Relaxed crystal structures

TcFe3Si8 (P4/mmm), relaxed in r2SCAN:
{"group": "P4/mmm", "cell": {"a": 2.771, "c": 20.438}, "sites": [["Tc", "1a", 0, 0, 0], ["Fe", "1b", 0, 0, 0.5], ["Fe", "2g", 0, 0, 0.254], ["Si", "2h", 0.5, 0.5, 0.074], ["Si", "2h", 0.5, 0.5, 0.1883], ["Si", "2h", 0.5, 0.5, 0.3196], ["Si", "2h", 0.5, 0.5, 0.4343]]}

MnFe3Ge8 (P4/mmm), relaxed in r2SCAN:
{"group": "P4/mmm", "cell": {"a": 2.909, "c": 22.076}, "sites": [["Mn", "1a", 0, 0, 0], ["Fe", "1b", 0, 0, 0.5], ["Fe", "2g", 0, 0, 0.2542], ["Ge", "2h", 0.5, 0.5, 0.0758], ["Ge", "2h", 0.5, 0.5, 0.1883], ["Ge", "2h", 0.5, 0.5, 0.3208], ["Ge", "2h", 0.5, 0.5, 0.4337]]}

MnRu3Ge8 (P4/mmm), relaxed in r2SCAN:
{"group": "P4/mmm", "cell": {"a": 2.972, "c": 22.052}, "sites": [["Mn", "1a", 0, 0, 0], ["Ru", "1b", 0, 0, 0.5], ["Ru", "2g", 0, 0, 0.2513], ["Ge", "2h", 0.5, 0.5, 0.0715], ["Ge", "2h", 0.5, 0.5, 0.1833], ["Ge", "2h", 0.5, 0.5, 0.32], ["Ge", "2h", 0.5, 0.5, 0.4316]]}

MnRu3Si8 (P4/mmm), relaxed in r2SCAN:
{"group": "P4/mmm", "cell": {"a": 2.833, "c": 20.775}, "sites": [["Mn", "1a", 0, 0, 0], ["Ru", "1b", 0, 0, 0.5], ["Ru", "2g", 0, 0, 0.2474], ["Si", "2h", 0.5, 0.5, 0.0632], ["Si", "2h", 0.5, 0.5, 0.1756], ["Si", "2h", 0.5, 0.5, 0.3176], ["Si", "2h", 0.5, 0.5, 0.4292]]}

MnRu3Si8 (C2/m), relaxed in r2SCAN:
{"group": "C2/m", "cell": {"a": 8.035, "b": 10.071, "c": 8.127, "beta": 89.65}, "sites": [["Mn", "4i", 0.8149, 0, 0.1798], ["Ru", "4i", 0.688, 0, 0.6828], ["Ru", "4g", 0, 0.2151, 0], ["Ru", "4h", 0, 0.2844, 0.5], ["Si", "8j", 0.2761, 0.1253, 0.0537], ["Si", "8j", 0.2222, 0.1266, 0.5591], ["Si", "8j", 0.0545, 0.3742, 0.2238], ["Si", "8j", 0.4516, 0.3754, 0.7256]]}
